Relaxed point defects in CaBi4O9 (Cmc21)

Each is one defect in a periodic cell, named by the atoms that it adds and removes. Nearby atoms may have rearranged, and its site needn't be the most stable one. Unless it was free, the lattice is the bulk crystal's, which may come from another functional.

Ca in place of one O atom (Bi32Ca9O71, charge +3, atomic moments summing to 0.9 μB), loosely relaxed in r2SCAN:
112
Lattice="0 0 -11.2837 0 -11.1941 -5.6418 -12.8814 2.7985 -5.6418" pbc="T T T"
O -11.402 -8.2 -21.151
Bi -10.675 -7 -19.568
O -12.861 -6.439 -19.307
O -5.999 -8.468 -18.773
O -11.528 -2.986 -18.385
O -11.455 -8.655 -18.21
O -8.578 -6.848 -18.12
Bi -6.607 -6.989 -17.497
O -4.312 -6.587 -16.851
Bi -10.75 -4.158 -16.78
O -8.776 -3.494 -16.698
Ca -9.094 -7.272 -15.999
O -6.514 -5.536 -15.896
O -6.424 -2.689 -15.819
O -6.696 -8.16 -15.705
O -11.301 -8.05 -15.55
O -11.499 -2.648 -15.506
O -10.285 -5.427 -14.997
O -2.342 -7.899 -14.824
O -10.612 0.48 -14.757
Bi -7.761 -3.872 -14.585
Bi -5.172 -1.272 -14.55
Bi -7.513 1.526 -14.567
Bi -5.242 -6.759 -14.407
Ca -0.056 -6.931 -14.261
Ca -12.866 1.483 -14.184
O -4.216 -4.631 -13.953
O -4.122 -10.283 -13.92
Bi -2.134 -9.79 -13.925
Bi -2.208 -4.192 -13.921
O -8.778 -1.859 -13.933
Bi -10.786 -1.426 -13.936
O -8.927 -7.652 -13.749
Bi -10.91 -7.006 -13.717
O -6.413 -8.459 -13.001
O -6.526 -5.638 -13.01
O -6.494 -2.806 -12.965
O -6.434 -0.038 -12.958
O -11.464 -3.115 -12.78
O -1.483 -5.852 -12.739
O -11.572 -8.664 -12.621
O -2.363 -8.959 -11.979
O -2.358 -3.323 -11.967
O -10.673 -0.634 -11.964
O -10.636 -6.071 -11.875
Bi -5.123 -9.947 -11.798
Bi -7.721 -7.205 -11.772
Bi -5.27 -4.259 -11.78
Bi -7.744 -1.501 -11.715
Bi -5.011 1.041 -11.726
Ca -0.1 -9.951 -11.365
Ca -0.051 -4.284 -11.396
O -4.134 -6.533 -11.286
Bi -2.139 -7.046 -11.166
Bi -10.788 -4.124 -11.075
O -8.793 -3.6 -11.1
Bi -2.104 -1.426 -11.107
O -4.121 -0.975 -11.141
Bi -10.846 1.25 -11.074
O -0.057 -7.642 -10.879
O -0.011 -2.008 -10.86
O -8.861 1.685 -10.929
O -6.395 -8.268 -10.17
O -6.495 -5.459 -10.232
O -6.459 -2.658 -10.166
O -6.408 0.085 -10.095
O -1.509 -5.398 -9.911
O -11.545 -2.49 -9.897
O -1.441 0.232 -9.868
O -2.404 -7.931 -9.209
Bi -5.049 -6.723 -9.211
O -10.591 -5.014 -9.211
O -2.272 -2.218 -9.158
O -10.712 0.534 -9.068
Bi -7.736 -3.959 -8.995
Bi -5.163 -1.261 -8.895
Bi -7.682 1.36 -8.832
Ca -0.137 -6.9 -8.575
O -4.151 -4.414 -8.388
Bi -2.159 -9.797 -8.275
Bi -2.148 -4.139 -8.347
O -8.788 -1.803 -8.296
Bi -10.808 -1.389 -8.278
O -0.046 -3.658 -8.077
O -0.067 -9.16 -8.007
O -6.195 -5.43 -7.466
O -6.428 -2.765 -7.336
O -6.427 -0.047 -7.322
O -1.59 -5.83 -7.096
O -1.461 -0.253 -7.036
O -2.38 -3.294 -6.375
O -2.374 -8.933 -6.336
O -10.613 -0.536 -6.311
Bi -5.062 -4.036 -6.188
Bi -7.736 -1.511 -6.107
Ca -0.12 -4.321 -5.775
Ca -0.046 -9.806 -5.638
Bi -2.263 -7.017 -5.49
Bi -2.179 -1.426 -5.453
O -4.177 -0.968 -5.483
Bi -10.748 1.358 -5.425
O -8.748 1.847 -5.39
O -0.094 -7.485 -5.282
O -0.083 -2.036 -5.177
O -6.431 0.109 -4.449
O -1.611 -5.361 -4.278
O -1.451 0.198 -4.198
O -2.405 -2.286 -3.508
Ca -0.08 -1.386 -2.882
O -4.095 0.772 -2.568
O -0.103 -3.646 -2.411
O -1.445 -0.21 -1.388

Bi in place of one O atom (Bi33Ca8O71, charge +1), loosely relaxed in r2SCAN:
112
Lattice="0 0 -11.2837 0 -11.1941 -5.6418 -12.8814 2.7985 -5.6418" pbc="T T T"
O -11.402 -8.18 -21.096
Bi -10.581 -6.965 -19.577
O -8.504 -7.41 -19.532
O -5.996 -8.526 -18.746
O -11.571 -2.896 -18.408
O -11.425 -8.59 -18.139
Bi -7.056 -7.164 -17.582
Bi -10.725 -4.114 -16.9
O -4.187 -6.458 -16.811
O -8.692 -3.585 -16.728
O -8.978 -9.179 -16.638
O -12.868 0.823 -16.462
Bi -9.63 -7.105 -16.224
O -6.41 -5.5 -15.83
O -6.405 -2.698 -15.78
O -6.292 -8.388 -15.736
O -11.452 -2.614 -15.559
O -11.436 -8.029 -15.461
O -10.662 -5.34 -14.866
O -2.426 -7.857 -14.841
O -10.593 0.506 -14.689
Bi -7.687 -3.972 -14.595
Bi -7.581 1.618 -14.563
Bi -5.151 -6.78 -14.529
Bi -5.189 -1.235 -14.515
O -8.957 -7.419 -14.208
Ca -0.078 -6.942 -14.211
O -4.16 -4.58 -13.951
Bi -10.756 -1.445 -13.953
Bi -2.225 -9.753 -13.926
Bi -2.155 -4.168 -13.927
O -8.761 -1.88 -13.946
O -0.188 -9.262 -13.726
O -12.863 -0.835 -13.699
Bi -10.934 -6.93 -13.568
O -6.424 -5.649 -12.961
O -6.463 -2.852 -12.966
O -6.388 -8.425 -12.946
O -6.43 -0.08 -12.896
O -11.438 -3.125 -12.767
O -1.508 -5.826 -12.735
O -11.505 -8.667 -12.602
O -2.514 -8.949 -11.963
O -2.304 -3.321 -11.958
O -10.549 -0.656 -11.955
Bi -5.183 -4.278 -11.784
Bi -5.148 -9.979 -11.719
O -10.6 -6.104 -11.713
Bi -7.696 -1.555 -11.716
Bi -5.049 1.071 -11.664
Bi -7.535 -7.087 -11.626
Ca -0.212 -9.901 -11.422
Ca -0.049 -4.257 -11.393
O -4.122 -6.464 -11.174
Bi -2.165 -7.044 -11.145
O -8.761 -3.676 -11.093
Bi -2.125 -1.433 -11.081
O -4.137 -1.048 -11.108
Bi -10.896 1.182 -11.102
O -0.157 -7.613 -10.97
Bi -10.766 -4.095 -11.029
O -6.34 -8.271 -10.183
O -6.455 -5.525 -10.209
O -6.439 -2.723 -10.139
O -6.449 0.012 -10.091
O -1.466 -5.386 -9.896
O -11.519 -2.434 -9.908
O -1.515 0.197 -9.842
O -2.386 -7.92 -9.156
O -10.617 -4.952 -9.14
O -2.249 -2.268 -9.129
O -10.634 0.574 -9.108
Bi -5.006 -6.721 -9.043
Bi -7.707 -3.985 -8.942
Bi -5.189 -1.295 -8.856
Bi -7.516 1.5 -8.813
Ca -0.048 -6.944 -8.658
Ca -0.006 -1.271 -8.517
O -4.123 -4.548 -8.356
Bi -2.124 -4.179 -8.32
O -8.819 -1.888 -8.261
Bi -10.799 -1.343 -8.274
O -4.18 0.896 -8.31
Bi -2.172 -9.787 -8.231
O -0.102 -9.158 -7.874
O -6.267 -5.537 -7.405
O -6.44 -2.815 -7.316
O -6.443 -0.026 -7.344
O -1.481 -5.85 -7.107
O -1.509 -0.261 -7.02
O -2.389 -8.918 -6.288
O -2.322 -3.33 -6.35
O -10.596 -0.492 -6.304
Bi -5.119 -4.219 -6.067
Bi -7.719 -1.572 -6.059
Ca -0.098 -4.335 -5.791
Ca -0.103 -9.812 -5.529
Bi -2.208 -6.987 -5.484
Bi -2.202 -1.435 -5.45
O -4.185 -0.978 -5.487
Bi -10.728 1.367 -5.358
O -8.753 1.888 -5.385
O -0.065 -7.488 -5.228
O -0.084 -2.062 -5.17
O -6.407 0.106 -4.459
O -1.515 -5.342 -4.253
O -1.466 0.22 -4.192
O -2.364 -2.254 -3.496
Ca -0.068 -1.315 -2.887
O -4.097 0.79 -2.57
O -0.066 -3.552 -2.402
O -1.437 -0.212 -1.357

Bi in place of one O atom (Bi33Ca8O71, charge +3), loosely relaxed in r2SCAN:
112
Lattice="0 0 -11.2837 0 -11.1941 -5.6418 -12.8814 2.7985 -5.6418" pbc="T T T"
O -11.514 -8.241 -21.23
Ca -12.864 -4.109 -19.879
Bi -10.835 -6.988 -19.583
O -7.226 -8.396 -18.502
O -11.403 -3.043 -18.338
O -10.578 -6.047 -17.574
Bi -5.176 -10.012 -17.352
Ca -12.863 -7.08 -17.02
Ca -12.879 -1.481 -17.016
Bi -7.877 -7.212 -16.716
Bi -10.689 -4.194 -16.706
O -8.7 -3.693 -16.667
O -4.15 -6.53 -16.649
O -12.862 -4.775 -16.503
O -6.349 -2.787 -15.774
O -6.444 -8.366 -15.626
O -6.452 -5.568 -15.624
O -11.448 -8.15 -15.508
O -11.43 -2.567 -15.503
O -2.319 -7.891 -14.786
O -10.612 0.493 -14.825
O -10.579 -5.063 -14.738
Bi -5.053 -1.291 -14.566
Bi -5.107 -6.851 -14.464
Bi -7.681 -3.984 -14.496
Bi -7.745 1.112 -14.545
Ca -12.878 -4.113 -14.189
Ca -12.872 1.461 -14.225
O -8.699 -1.739 -13.975
Bi -2.127 -9.788 -13.923
O -8.761 -7.472 -13.947
Bi -10.792 -6.969 -13.922
Bi -2.165 -4.167 -13.913
Bi -10.732 -1.375 -13.918
O -4.123 -10.287 -13.84
O -4.156 -4.706 -13.822
O -0.021 -9.221 -13.713
O -6.432 -0.027 -13.004
O -6.422 -8.545 -12.905
O -6.468 -5.7 -12.881
O -6.38 -2.839 -12.941
O -11.462 -8.601 -12.723
O -1.426 -5.813 -12.715
O -11.433 -3.011 -12.711
O -11.438 2.476 -12.634
O -2.316 -8.921 -11.977
Bi -7.795 -7.258 -11.951
O -10.564 -6.087 -11.994
O -2.487 -3.28 -11.984
O -10.569 -0.535 -11.959
Bi -7.699 -1.548 -11.751
Bi -5.102 -10.019 -11.737
Bi -5.212 -4.355 -11.741
Bi -2.016 -7.03 -11.156
Bi -10.732 -4.168 -11.118
O -8.743 -3.601 -11.14
Bi -2.143 -1.399 -11.112
O -4.115 -0.74 -11.074
O -4.033 -6.541 -11.038
Bi -10.782 1.347 -11.047
O -0.068 -2.01 -10.915
O -8.791 1.779 -10.851
O -6.416 -2.649 -10.154
O -6.389 0.091 -10.102
O -1.45 -5.367 -9.879
O -11.464 -2.515 -9.881
O -1.453 0.229 -9.874
O -6.582 -8.358 -9.791
O -6.292 -5.612 -9.816
O -2.351 -7.878 -9.192
O -10.574 -5.028 -9.247
O -2.389 -2.287 -9.171
O -10.663 0.519 -9.082
Bi -4.578 -6.823 -8.976
Bi -7.803 -3.673 -8.916
Bi -5.104 -1.217 -8.883
Bi -7.675 1.362 -8.806
Bi -7.671 -6.848 -8.674
O -4.134 -10.276 -8.272
Bi -2.144 -9.794 -8.273
O -4.072 -4.799 -8.289
Bi -2.104 -4.166 -8.281
O -8.743 -1.737 -8.341
Bi -10.795 -1.385 -8.268
O -0.051 -9.199 -8.058
O -0.007 -3.624 -8.056
O -6.439 -2.886 -7.306
O -6.371 -0.131 -7.28
O -1.479 -5.836 -7.066
O -1.426 -0.237 -7.059
O -6.681 -5.856 -7.019
O -2.363 -3.308 -6.354
O -2.377 -8.893 -6.344
O -10.63 -0.534 -6.328
Bi -5.305 -4.47 -6.037
Bi -7.633 -1.596 -6.008
Ca -0.019 -9.838 -5.743
Ca -0.028 -4.283 -5.745
Bi -2.119 -1.417 -5.469
Bi -10.784 1.388 -5.495
O -8.781 1.823 -5.466
Bi -2.154 -7.002 -5.446
O -4.112 -0.904 -5.442
O -0.029 -7.524 -5.271
O -0.051 -2.019 -5.172
O -6.408 -0.035 -4.497
O -1.483 -5.35 -4.223
O -1.454 0.235 -4.234
O -2.421 -2.286 -3.527
Ca -0.032 -1.331 -2.9
O -0.077 -3.62 -2.379
O -1.455 -0.226 -1.412

Bi in place of one O atom (Bi33Ca8O71, charge +5), loosely relaxed in r2SCAN:
112
Lattice="0 0 -11.2837 0 -11.1941 -5.6418 -12.8814 2.7985 -5.6418" pbc="T T T"
O -11.423 -8.134 -21.166
Bi -10.966 -6.908 -19.564
O -11.359 -8.622 -18.357
O -7.198 -8.416 -18.44
O -11.417 -3.056 -18.367
O -10.444 -6.104 -17.682
Bi -5.196 -10.004 -17.334
Bi -10.702 -4.187 -16.751
Bi -7.874 -7.205 -16.66
O -8.719 -3.71 -16.697
O -4.167 -6.545 -16.646
O -12.831 -4.789 -16.531
O -6.359 -2.803 -15.777
O -6.43 -8.376 -15.592
O -6.453 -5.574 -15.604
O -11.439 -8.152 -15.53
O -11.43 -2.574 -15.529
O -2.309 -7.888 -14.793
O -10.56 -5.115 -14.831
O -10.618 0.516 -14.824
Bi -5.06 -1.299 -14.563
Bi -7.688 -3.984 -14.489
Bi -7.756 1.065 -14.509
Bi -5.11 -6.861 -14.446
Ca -0.034 -6.852 -14.248
Ca -12.871 -4.118 -14.208
Ca -12.868 1.442 -14.205
O -8.698 -1.711 -13.991
Bi -2.162 -9.783 -13.928
O -8.763 -7.478 -13.932
Bi -10.785 -6.986 -13.927
Bi -2.166 -4.155 -13.919
Bi -10.733 -1.383 -13.948
O -4.148 -10.287 -13.835
O -4.163 -4.662 -13.812
O -0.055 -9.137 -13.64
O -6.432 -0.048 -12.985
O -6.424 -8.538 -12.88
O -6.478 -5.692 -12.872
O -6.392 -2.842 -12.939
O -11.464 -8.603 -12.695
O -1.443 -5.798 -12.711
O -11.42 -3.016 -12.733
O -2.322 -8.916 -11.978
O -10.571 -6.089 -12.002
O -2.405 -3.257 -11.979
O -10.597 -0.504 -11.994
Bi -7.79 -7.245 -11.921
Bi -5.214 -4.341 -11.76
Bi -5.112 -10.023 -11.721
Bi -7.693 -1.55 -11.724
Ca -0.004 -4.246 -11.377
Ca -0.035 -9.887 -11.334
Bi -2.032 -7.021 -11.159
Bi -10.749 -4.18 -11.136
O -8.77 -3.638 -11.105
Bi -2.14 -1.369 -11.104
O -4.111 -0.735 -11.054
Bi -10.752 1.362 -11.058
O -4.059 -6.548 -11.032
O -0.011 -1.937 -10.888
O -8.774 1.765 -10.861
O -6.425 -2.673 -10.15
O -6.404 0.07 -10.1
O -1.44 -5.38 -9.892
O -11.442 -2.558 -9.882
O -1.414 0.251 -9.856
O -6.634 -8.367 -9.753
O -6.391 -5.669 -9.759
O -2.336 -7.883 -9.204
O -10.538 -5.087 -9.192
O -2.344 -2.283 -9.174
O -10.677 0.514 -9.101
Bi -4.615 -6.839 -8.979
Bi -7.794 -3.698 -8.887
Bi -5.117 -1.237 -8.876
Bi -7.662 1.35 -8.771
Bi -7.727 -6.914 -8.597
O -4.147 -10.273 -8.264
Bi -2.159 -9.797 -8.276
O -4.085 -4.807 -8.308
Bi -2.112 -4.182 -8.294
O -8.735 -1.733 -8.337
Bi -10.777 -1.384 -8.277
O -0.034 -9.217 -8.091
O -0.003 -3.645 -8.085
O -6.432 -2.88 -7.304
O -6.38 -0.126 -7.276
O -1.466 -5.839 -7.07
O -1.419 -0.21 -7.069
O -6.756 -5.841 -6.994
O -2.329 -3.306 -6.366
O -2.332 -8.891 -6.344
O -10.631 -0.55 -6.332
Bi -5.33 -4.475 -6.027
Bi -7.638 -1.595 -6.01
Ca -0.022 -9.835 -5.77
Ca -0.014 -4.268 -5.758
Bi -2.168 -6.992 -5.459
Bi -2.137 -1.409 -5.495
O -4.129 -0.92 -5.456
Bi -10.754 1.369 -5.497
O -8.769 1.801 -5.466
O 0 -7.535 -5.254
O -0.011 -1.949 -5.268
O -6.415 -0.045 -4.484
O -1.493 -5.342 -4.238
O -1.475 0.222 -4.235
O -2.361 -2.281 -3.55
Ca -0.034 -1.337 -2.922
O -0.056 -3.639 -2.413
O -1.447 -0.221 -1.416

Bi in place of one O atom (Bi33Ca8O71, charge +7), loosely relaxed in r2SCAN:
112
Lattice="0 0 -11.2837 0 -11.1941 -5.6418 -12.8814 2.7985 -5.6418" pbc="T T T"
O -11.486 -8.262 -21.128
Ca -12.829 -4.14 -19.838
Bi -10.891 -7.131 -19.495
O -8.993 -8.302 -19.253
O -11.325 -3.041 -18.372
O -10.449 -6.154 -17.672
Bi -5.141 -9.988 -17.316
Ca -12.836 -1.474 -17.012
Bi -10.651 -4.212 -16.765
O -8.645 -3.819 -16.739
O -4.079 -6.485 -16.619
O -12.786 -4.779 -16.556
O -8.758 -9.283 -16.531
Bi -7.934 -7.012 -16.518
O -12.831 0.8 -16.472
O -6.311 -2.745 -15.782
O -6.438 -8.337 -15.727
O -6.434 -5.558 -15.634
O -11.435 -8.145 -15.518
O -11.344 -2.562 -15.528
O -2.291 -7.877 -14.78
O -10.534 -5.104 -14.833
O -10.12 0.439 -14.812
Bi -5.093 -1.228 -14.628
Bi -7.943 1.237 -14.642
Bi -5.002 -6.815 -14.499
Bi -7.618 -3.916 -14.455
Ca -12.823 -4.134 -14.215
O -8.699 -7.349 -14.054
O -4.158 -10.229 -13.861
Bi -2.143 -9.777 -13.921
Bi -10.778 -6.97 -13.935
Bi -2.126 -4.183 -13.922
O -8.668 -1.8 -13.905
Bi -10.695 -1.433 -13.89
O -4.109 -4.736 -13.816
O -0.029 -9.245 -13.666
O -12.792 -0.822 -13.714
O -6.803 0.374 -12.992
O -6.407 -8.492 -12.925
O -6.444 -5.58 -12.93
O -6.337 -2.73 -12.933
O -11.355 -8.623 -12.689
O -1.356 -5.799 -12.712
O -11.386 -3.06 -12.688
O -11.615 2.501 -12.625
Bi -7.731 -7.089 -12.063
O -2.314 -8.915 -11.977
O -10.464 -6.125 -12.012
O -2.354 -3.291 -11.971
O -10.519 -0.512 -11.955
Bi -5.104 -9.987 -11.815
Bi -7.729 -1.503 -11.769
Bi -5.166 -4.306 -11.696
Ca -12.871 -7.08 -11.367
Ca -12.834 -1.482 -11.37
Ca -0.068 -9.894 -11.326
Bi -1.985 -7.018 -11.169
O -3.986 -6.523 -11.076
Bi -10.713 -4.244 -11.095
O -8.748 -3.609 -11.11
Bi -2.138 -1.396 -11.122
O -4.122 -0.732 -11.098
Bi -10.736 1.385 -11.074
O -12.83 -4.79 -10.858
O -6.391 -2.631 -10.157
O -6.36 0.097 -10.123
O -6.193 -5.679 -9.987
O -1.386 -5.385 -9.87
O -1.463 0.217 -9.86
O -11.391 -2.618 -9.84
O -6.641 -8.317 -9.316
O -2.265 -7.902 -9.211
O -10.461 -5.298 -9.199
O -2.352 -2.327 -9.193
O -10.626 0.543 -9.122
Bi -4.579 -6.879 -9.015
Bi -7.842 -3.524 -8.92
Bi -5.092 -1.225 -8.891
Bi -7.642 1.385 -8.872
Bi -7.753 -6.55 -8.734
Ca -12.869 1.487 -8.553
Ca -0.126 -1.358 -8.532
O -8.704 -1.615 -8.411
Bi -2.142 -9.798 -8.253
Bi -2.08 -4.212 -8.28
Bi -10.775 -1.348 -8.29
O -4.146 -10.259 -8.207
O -4.054 -4.869 -8.248
O -0.006 -9.228 -8.04
O -6.42 -2.915 -7.311
O -6.373 -0.143 -7.278
O -1.39 -5.84 -7.055
O -6.544 -6.251 -7.006
O -1.541 -0.245 -7.049
O -2.343 -3.322 -6.367
O -2.336 -8.891 -6.318
O -10.543 -0.521 -6.332
Bi -5.262 -4.543 -6.104
Bi -7.615 -1.612 -6.008
Bi -10.74 1.363 -5.456
Bi -2.084 -6.995 -5.442
Bi -2.148 -1.435 -5.443
O -4.155 -0.875 -5.397
O -8.719 1.887 -5.306
O -0.032 -1.99 -5.197
O -6.602 0.04 -4.471
O -1.403 -5.36 -4.221
O -1.477 0.203 -4.196
O -2.484 -2.304 -3.518
O -0.021 -3.603 -2.402
O -1.4 -0.23 -1.39

Bi in place of one O atom (Bi33Ca8O71, charge +4, atomic moments summing to 0.9 μB), loosely relaxed in r2SCAN:
112
Lattice="0 0 -11.2837 0 -11.1941 -5.6418 -12.8814 2.7985 -5.6418" pbc="T T T"
O -11.489 -8.203 -21.201
Bi -10.898 -6.952 -19.579
O -7.244 -8.398 -18.49
O -11.408 -8.672 -18.309
O -11.412 -3.048 -18.35
O -10.539 -6.084 -17.608
Bi -5.173 -10.021 -17.337
Bi -7.876 -7.209 -16.699
O -4.154 -6.535 -16.651
Bi -10.695 -4.19 -16.729
O -8.709 -3.706 -16.686
O -12.849 -4.779 -16.516
O -6.355 -2.79 -15.775
O -6.439 -8.37 -15.619
O -6.45 -5.569 -15.62
O -11.445 -8.154 -15.515
O -11.429 -2.572 -15.514
O -2.313 -7.891 -14.79
O -10.576 -5.089 -14.783
O -10.614 0.503 -14.822
Bi -5.056 -1.293 -14.566
Bi -5.107 -6.852 -14.462
Bi -7.682 -3.986 -14.495
Bi -7.748 1.1 -14.525
Ca -0.008 -6.883 -14.242
Ca -12.874 -4.116 -14.198
Ca -12.874 1.448 -14.215
O -8.7 -1.735 -13.976
Bi -2.141 -9.787 -13.925
O -8.764 -7.475 -13.942
Bi -10.789 -6.979 -13.922
Bi -2.165 -4.163 -13.917
Bi -10.733 -1.38 -13.931
O -4.133 -10.287 -13.838
O -4.157 -4.691 -13.816
O -0.037 -9.185 -13.683
O -6.431 -0.034 -12.992
O -6.423 -8.543 -12.899
O -6.471 -5.697 -12.881
O -6.388 -2.844 -12.939
O -11.465 -8.604 -12.707
O -1.432 -5.806 -12.713
O -11.428 -3.014 -12.72
O -2.315 -8.919 -11.978
O -10.569 -6.09 -11.991
O -2.452 -3.271 -11.982
O -10.581 -0.52 -11.974
Bi -7.79 -7.252 -11.944
Bi -5.104 -10.019 -11.73
Bi -5.215 -4.351 -11.746
Bi -7.697 -1.549 -11.743
Ca -0.004 -9.88 -11.358
Ca 0 -4.267 -11.375
Bi -2.023 -7.026 -11.157
Bi -10.741 -4.174 -11.125
O -8.757 -3.619 -11.121
Bi -2.139 -1.389 -11.109
O -4.111 -0.742 -11.065
Bi -10.766 1.354 -11.052
O -4.044 -6.546 -11.036
O -0.04 -1.98 -10.902
O -8.782 1.774 -10.854
O -6.419 -2.657 -10.15
O -6.389 0.082 -10.096
O -1.445 -5.373 -9.886
O -11.453 -2.535 -9.881
O -1.438 0.237 -9.867
O -6.604 -8.352 -9.778
O -6.327 -5.63 -9.796
O -2.343 -7.881 -9.198
O -10.576 -5.038 -9.21
O -2.368 -2.288 -9.174
O -10.669 0.517 -9.09
Bi -4.59 -6.832 -8.978
Bi -7.798 -3.675 -8.9
Bi -5.11 -1.228 -8.874
Bi -7.665 1.356 -8.793
Bi -7.701 -6.864 -8.648
O -4.137 -10.276 -8.268
Bi -2.148 -9.796 -8.277
O -4.077 -4.805 -8.293
Bi -2.107 -4.176 -8.287
O -8.739 -1.732 -8.338
Bi -10.787 -1.385 -8.271
O -0.043 -9.208 -8.071
O -0.005 -3.636 -8.068
O -6.435 -2.879 -7.304
O -6.373 -0.129 -7.275
O -1.471 -5.838 -7.067
O -1.422 -0.226 -7.064
O -6.705 -5.852 -7.015
O -2.348 -3.306 -6.361
O -2.357 -8.893 -6.345
O -10.627 -0.541 -6.328
Bi -5.311 -4.473 -6.035
Bi -7.632 -1.59 -6.004
Ca -0.026 -9.837 -5.756
Ca -0.022 -4.278 -5.751
Bi -2.158 -6.998 -5.453
Bi -2.126 -1.413 -5.482
Bi -10.77 1.379 -5.493
O -8.779 1.825 -5.454
O -4.118 -0.908 -5.447
O -0.016 -7.53 -5.264
O -0.03 -1.988 -5.216
O -6.408 -0.033 -4.491
O -1.486 -5.347 -4.23
O -1.46 0.228 -4.235
O -2.393 -2.285 -3.539
Ca -0.032 -1.334 -2.911
O -0.066 -3.628 -2.393
O -1.451 -0.225 -1.414

Bi in place of one O atom (Bi33Ca8O71, charge +6, atomic moments summing to 0.9 μB), loosely relaxed in r2SCAN:
112
Lattice="0 0 -11.2837 0 -11.1941 -5.6418 -12.8814 2.7985 -5.6418" pbc="T T T"
O -11.444 -8.18 -21.138
Ca -12.856 -4.097 -19.841
Bi -10.922 -7.043 -19.478
O -9.005 -7.893 -19.091
O -11.341 -3.039 -18.371
O -11.587 -8.657 -18.275
O -10.592 -6.101 -17.604
Bi -5.017 -10.075 -17.29
Ca -12.857 -1.47 -17.013
Bi -10.679 -4.182 -16.743
O -8.672 -3.792 -16.728
Bi -7.997 -7.034 -16.602
O -4.106 -6.495 -16.646
O -12.828 -4.751 -16.528
O -12.873 0.822 -16.525
O -6.485 -8.324 -15.765
O -6.319 -2.756 -15.774
O -6.482 -5.559 -15.659
O -11.428 -8.149 -15.521
O -11.389 -2.56 -15.519
O -2.306 -7.889 -14.786
O -10.55 -5.091 -14.812
O -10.574 0.501 -14.792
Bi -5.06 -1.217 -14.574
Bi -7.88 1.13 -14.579
Bi -5.08 -6.856 -14.538
Bi -7.656 -3.92 -14.484
Ca -12.84 -4.104 -14.204
O -8.739 -7.404 -14.047
O -8.665 -1.7 -13.992
O -4.14 -10.272 -13.866
Bi -2.138 -9.794 -13.921
Bi -10.798 -6.965 -13.937
Bi -2.143 -4.178 -13.926
Bi -10.71 -1.402 -13.908
O -4.127 -4.754 -13.831
O -0.046 -9.18 -13.661
O -12.861 -0.865 -13.684
O -6.432 -8.544 -12.966
O -6.468 -5.655 -12.933
O -6.347 -2.805 -12.941
O -6.4 0.065 -12.931
O -11.394 -8.609 -12.689
O -1.39 -5.795 -12.711
O -11.367 -3.048 -12.695
Bi -7.791 -7.188 -12.091
O -2.309 -8.92 -11.98
O -10.449 -6.115 -12.02
O -2.396 -3.294 -11.985
O -10.553 -0.513 -11.967
Bi -5.094 -10.021 -11.773
Bi -5.179 -4.351 -11.76
Bi -7.627 -1.469 -11.774
Ca -12.871 -7.069 -11.364
Ca -12.839 -1.497 -11.366
Ca -0.049 -9.864 -11.327
Bi -2.006 -7.018 -11.164
Bi -10.699 -4.234 -11.096
O -8.735 -3.628 -11.079
Bi -2.097 -1.416 -11.111
O -4.081 -0.8 -11.07
Bi -10.749 1.38 -11.089
O -4.019 -6.572 -11.038
O -8.749 1.867 -10.997
O -12.804 -4.781 -10.842
O -6.391 -2.612 -10.155
O -6.315 0.087 -10.086
O -6.138 -5.58 -9.916
O -1.431 -5.376 -9.871
O -1.438 0.222 -9.86
O -11.388 -2.612 -9.836
O -6.593 -8.298 -9.318
O -2.283 -7.899 -9.199
O -10.343 -5.285 -9.202
O -2.343 -2.323 -9.181
O -10.627 0.544 -9.133
Bi -4.537 -6.916 -8.951
Bi -7.842 -3.513 -8.916
Bi -7.627 1.365 -8.897
Bi -7.703 -6.566 -8.848
Bi -5.067 -1.245 -8.847
Ca -0.033 -1.387 -8.557
Ca -12.877 1.467 -8.555
O -8.706 -1.613 -8.411
Bi -2.104 -9.8 -8.263
Bi -2.089 -4.2 -8.26
Bi -10.776 -1.343 -8.282
O -4.096 -10.249 -8.222
O -4.053 -4.872 -8.217
O -0.005 -9.201 -8.044
O -6.425 -2.901 -7.3
O -6.365 -0.147 -7.282
O -1.479 -0.248 -7.067
O -6.632 -6.213 -7.045
O -1.409 -5.856 -7.038
O -2.292 -8.894 -6.321
O -2.377 -3.327 -6.342
O -10.58 -0.513 -6.337
Bi -5.287 -4.531 -6.09
Bi -7.584 -1.576 -5.968
Bi -2.121 -1.43 -5.466
Bi -10.744 1.383 -5.455
Bi -2.105 -7.002 -5.436
O -4.109 -0.863 -5.431
O -8.733 1.833 -5.344
O -0.017 -2 -5.211
O -6.451 0.021 -4.503
O -1.424 -5.367 -4.221
O -1.446 0.208 -4.21
O -2.394 -2.295 -3.524
O -0.028 -3.624 -2.407
O -1.409 -0.229 -1.397
